Relaxed structures: Pnma Sr2Ge(100) on R-3c InBO3(10-11)

2 cells of Sr2Ge(100) on 4 of InBO3(10-11), with [001] along [1-210]; the film is strained by +3.8% and +1.1% in the plane and −1.6% along its normal. The learned potential PET-MAD placed the film on the substrate, for up to three pairs of terminations. DFT then relaxed up to 6 Å on each side of the interface, with the rest of the substrate held and the rest of the film rigid, and the same atoms of each slab alone.

The interface (36 B, 24 Ge, 36 In, 108 O and 48 Sr atoms), relaxed in r2SCAN+rVV10:
252
Lattice="9.679 0 0 0 10.667 0 0 0 56" pbc="T T F"
O 3.029 3.957 6.805
O 7.869 3.957 6.805
O 0.919 1.245 7.28
O 5.759 1.245 7.28
In 4.796 3.053 7.271
In 9.635 3.053 7.271
O 3.632 0.132 7.556
O 8.472 0.132 7.556
O 1.051 4.757 7.819
O 5.891 4.757 7.819
B 0.056 0.301 7.931
B 4.896 0.301 7.931
B 2.445 4.604 7.852
B 7.285 4.604 7.852
O 1.674 7.464 8.807
O 6.513 7.464 8.807
In 2.385 0.912 8.992
In 7.224 0.912 8.992
O 3.134 5.032 8.983
O 7.973 5.032 8.983
O 0.652 10.384 9.049
O 5.491 10.384 9.049
O 3.963 2.39 9.072
O 8.803 2.39 9.072
In 0.022 6.297 9.064
In 4.861 6.297 9.064
B 2.347 7.858 9.902
O 3.741 7.917 9.882
B 7.186 7.858 9.902
O 8.581 7.917 9.882
O 1.318 2.636 9.96
O 6.157 2.636 9.96
B 4.793 2.643 10.12
B 9.632 2.643 10.12
O 3.13 0.142 10.865
O 7.969 0.142 10.865
O 0.696 5.425 10.883
O 5.535 5.425 10.883
In 4.831 9.472 10.935
In 9.671 9.472 10.935
In 2.427 4.175 11.001
In 7.266 4.175 11.001
O 1.717 8.205 11.104
O 6.556 8.205 11.104
O 4.181 2.99 11.286
O 9.021 2.99 11.286
O 1.047 0.439 11.981
B 2.423 0.433 12.016
O 5.886 0.439 11.981
B 7.262 0.433 12.016
B 0.005 5.762 12.027
O 3.47 5.796 11.981
B 4.844 5.762 12.027
O 8.31 5.796 11.981
O 1.731 3.335 12.888
O 6.57 3.335 12.888
O 4.151 8.669 12.888
O 8.99 8.669 12.888
In 0 2.04 13.029
In 4.84 2.04 13.029
In 2.42 7.373 13.029
In 7.259 7.373 13.029
O 3.109 0.745 13.169
O 7.948 0.745 13.169
O 0.689 6.078 13.169
O 5.529 6.078 13.169
B 2.42 3.648 14.04
O 3.798 3.648 14.04
B 7.259 3.648 14.04
O 8.637 3.648 14.04
B 0 8.981 14.04
O 1.378 8.981 14.04
B 4.84 8.981 14.04
O 6.217 8.981 14.04
O 0.689 1.217 14.911
O 5.529 1.217 14.911
O 3.109 6.551 14.911
O 7.948 6.551 14.911
In 0 5.256 15.051
In 4.84 5.256 15.051
In 2.42 10.589 15.051
In 7.259 10.589 15.051
O 1.731 3.96 15.191
O 6.57 3.96 15.191
O 4.151 9.294 15.191
O 8.99 9.294 15.191
B 0 1.53 16.062
O 3.462 1.53 16.062
B 4.84 1.53 16.062
O 8.301 1.53 16.062
O 1.042 6.864 16.062
B 2.42 6.864 16.062
O 5.881 6.864 16.062
B 7.259 6.864 16.062
O 4.151 4.433 16.933
O 8.99 4.433 16.933
O 1.731 9.767 16.933
O 6.57 9.767 16.933
In 2.42 3.138 17.073
In 7.259 3.138 17.073
In 0 8.471 17.073
In 4.84 8.471 17.073
O 0.689 1.843 17.214
O 5.529 1.843 17.214
O 3.109 7.176 17.214
O 7.948 7.176 17.214
B 0 4.746 18.085
O 1.378 4.746 18.085
B 4.84 4.746 18.085
O 6.217 4.746 18.085
B 2.42 10.079 18.085
O 3.798 10.079 18.085
B 7.259 10.079 18.085
O 8.637 10.079 18.085
O 3.109 2.315 18.955
O 7.948 2.315 18.955
O 0.689 7.649 18.955
O 5.529 7.649 18.955
In 0 1.02 19.096
In 4.84 1.02 19.096
In 2.42 6.354 19.096
In 7.259 6.354 19.096
O 4.151 5.058 19.236
O 8.99 5.058 19.236
O 1.731 10.392 19.236
O 6.57 10.392 19.236
O 1.041 2.621 20.088
B 2.414 2.628 20.103
O 5.883 2.612 20.108
B 7.257 2.632 20.096
O 3.466 7.973 20.109
B 4.836 7.964 20.099
O 8.304 7.965 20.114
B 9.676 8.004 20.076
O 8.999 0.208 20.972
O 4.169 0.269 21.043
O 6.524 5.524 20.987
O 1.723 5.566 20.996
In 0.017 4.244 21.099
In 4.81 4.215 21.126
In 7.248 9.613 21.135
In 2.443 9.655 21.119
O 7.953 2.956 21.238
O 5.554 8.27 21.242
O 0.707 8.371 21.199
O 3.094 2.954 21.252
O 1.355 0.498 22.232
B 9.656 0.493 22.162
B 7.208 5.723 22.166
B 2.358 5.826 22.207
O 3.752 5.775 22.232
O 8.581 5.756 22.178
O 6.166 0.413 22.331
B 4.782 0.525 22.259
O 5.57 3.233 22.925
O 0.698 3.419 22.892
In 0.006 7.455 22.933
O 7.919 8.681 22.915
O 3.217 8.791 22.88
In 7.321 2.081 23.073
In 4.898 7.392 23.055
In 2.459 2.205 23.197
O 8.915 0.74 23.281
O 6.502 5.904 23.34
O 1.63 6.161 23.311
O 4.084 0.827 23.403
B 2.587 8.318 24.015
B 0.143 3.031 24.095
B 4.965 3.518 24.136
B 7.465 8.198 24.133
O 3.621 3.657 24.246
O 1.296 8.648 24.341
O 8.489 3.347 24.381
O 6.169 8.368 24.541
O 8.44 7.448 24.785
O 3.453 7.57 24.795
O 0.981 2.27 24.863
O 5.747 3.763 25.247
In 7.537 5.195 25.266
Sr 0.232 0.043 25.446
Sr 4.742 10.114 25.418
Sr 4.068 5.529 25.881
Sr 0.826 6.786 25.987
In 2.835 2.754 27.413
Sr 6.41 2.791 27.394
Ge 7.673 0.047 27.674
Ge 8.133 5.496 27.82
Ge 2.893 8.306 27.807
Sr 6.118 8.103 28.174
Sr 0.093 2.837 29.31
Sr 0.053 8.581 29.292
Ge 4.136 3.027 29.605
Sr 3.133 5.969 29.744
Sr 3.423 10.636 29.668
Sr 7.204 0.283 30.76
Sr 7.232 5.559 30.789
Ge 0.621 0.258 31.645
Ge 5.462 2.926 31.632
Ge 0.621 5.592 31.645
Ge 5.462 8.259 31.632
Sr 2.343 2.92 32.41
Sr 2.343 8.254 32.41
Sr 8.113 2.931 33.502
Sr 8.113 8.264 33.502
Sr 4.703 0.251 33.773
Sr 4.703 5.584 33.773
Sr 0.795 0.264 34.861
Sr 0.795 5.597 34.861
Ge 7.35 0.261 35.641
Ge 2.51 2.922 35.621
Ge 7.35 5.594 35.641
Ge 2.51 8.256 35.621
Sr 5.632 2.932 36.402
Sr 5.632 8.265 36.402
Sr 9.541 2.92 37.49
Sr 9.541 8.253 37.49
Sr 3.273 0.263 37.762
Sr 3.273 5.596 37.762
Sr 7.179 0.253 38.855
Sr 7.179 5.587 38.855
Ge 0.621 0.258 39.629
Ge 5.462 2.926 39.617
Ge 0.621 5.592 39.629
Ge 5.462 8.259 39.617
Sr 2.343 2.92 40.394
Sr 2.343 8.254 40.394
Sr 8.113 2.931 41.486
Sr 8.113 8.264 41.486
Sr 4.703 0.251 41.757
Sr 4.703 5.584 41.757
Sr 0.795 0.264 42.845
Sr 0.795 5.597 42.845
Ge 7.35 0.261 43.625
Ge 2.51 2.922 43.605
Ge 7.35 5.594 43.625
Ge 2.51 8.256 43.605
Sr 5.638 2.924 44.319
Sr 5.638 8.257 44.319
Sr 9.539 2.928 45.49
Sr 9.539 8.261 45.49
Sr 3.265 0.256 45.799
Sr 3.265 5.589 45.799
Sr 7.003 0.261 46.814
Sr 7.003 5.595 46.814
Ge 5.531 2.929 47.467
Ge 5.531 8.262 47.467
Ge 0.529 0.264 47.877
Ge 0.529 5.597 47.877
Sr 2.661 2.926 48.542
Sr 2.661 8.259 48.542
Sr 8.327 2.923 49.133
Sr 8.327 8.257 49.133

The strained slab of Pnma Sr2Ge(100) alone (24 Ge and 48 Sr atoms), relaxed in r2SCAN+rVV10:
72
Lattice="9.679 0 0 0 10.667 0 0 0 38.4" pbc="T T F"
Sr 4.735 0.58 7.681
Sr 4.742 5.927 7.682
Sr 0.753 5.915 8.235
Sr 0.748 0.585 8.256
Ge 2.89 3.257 8.973
Ge 2.89 8.584 8.965
Ge 7.535 0.586 9.359
Ge 7.548 5.925 9.366
Sr 6.092 3.256 9.977
Sr 6.085 8.588 9.987
Sr 0.172 3.262 10.994
Sr 0.171 8.57 10.987
Sr 3.569 0.595 11.332
Sr 3.568 5.912 11.33
Sr 7.477 0.587 12.487
Sr 7.472 5.921 12.496
Ge 0.911 0.587 13.218
Ge 5.753 3.254 13.205
Ge 0.911 5.92 13.218
Ge 5.753 8.587 13.205
Sr 2.634 3.249 13.982
Sr 2.634 8.582 13.982
Sr 8.403 3.259 15.075
Sr 8.403 8.593 15.075
Sr 4.994 0.579 15.346
Sr 4.994 5.913 15.346
Sr 1.085 0.592 16.434
Sr 1.085 5.926 16.434
Ge 7.641 0.589 17.214
Ge 2.8 3.251 17.194
Ge 7.641 5.923 17.214
Ge 2.8 8.584 17.194
Sr 5.923 3.26 17.975
Sr 5.923 8.594 17.975
Sr 0.152 3.248 19.063
Sr 0.152 8.581 19.063
Sr 3.564 0.591 19.335
Sr 3.564 5.925 19.335
Sr 7.47 0.582 20.427
Sr 7.47 5.915 20.427
Ge 0.911 0.587 21.202
Ge 5.753 3.254 21.189
Ge 0.911 5.92 21.202
Ge 5.753 8.587 21.189
Sr 2.634 3.249 21.966
Sr 2.634 8.582 21.966
Sr 8.403 3.259 23.058
Sr 8.403 8.593 23.058
Sr 4.994 0.579 23.33
Sr 4.994 5.913 23.33
Sr 1.085 0.592 24.418
Sr 1.085 5.926 24.418
Ge 7.641 0.589 25.198
Ge 2.8 3.251 25.178
Ge 7.641 5.923 25.198
Ge 2.8 8.584 25.178
Sr 5.928 3.252 25.892
Sr 5.928 8.585 25.892
Sr 0.15 3.256 27.063
Sr 0.15 8.59 27.063
Sr 3.556 0.584 27.372
Sr 3.556 5.918 27.372
Sr 7.294 0.589 28.387
Sr 7.294 5.923 28.387
Ge 5.822 3.257 29.04
Ge 5.822 8.59 29.04
Ge 0.82 0.592 29.45
Ge 0.82 5.925 29.45
Sr 2.952 3.254 30.115
Sr 2.952 8.588 30.115
Sr 8.618 3.252 30.706
Sr 8.618 8.585 30.706
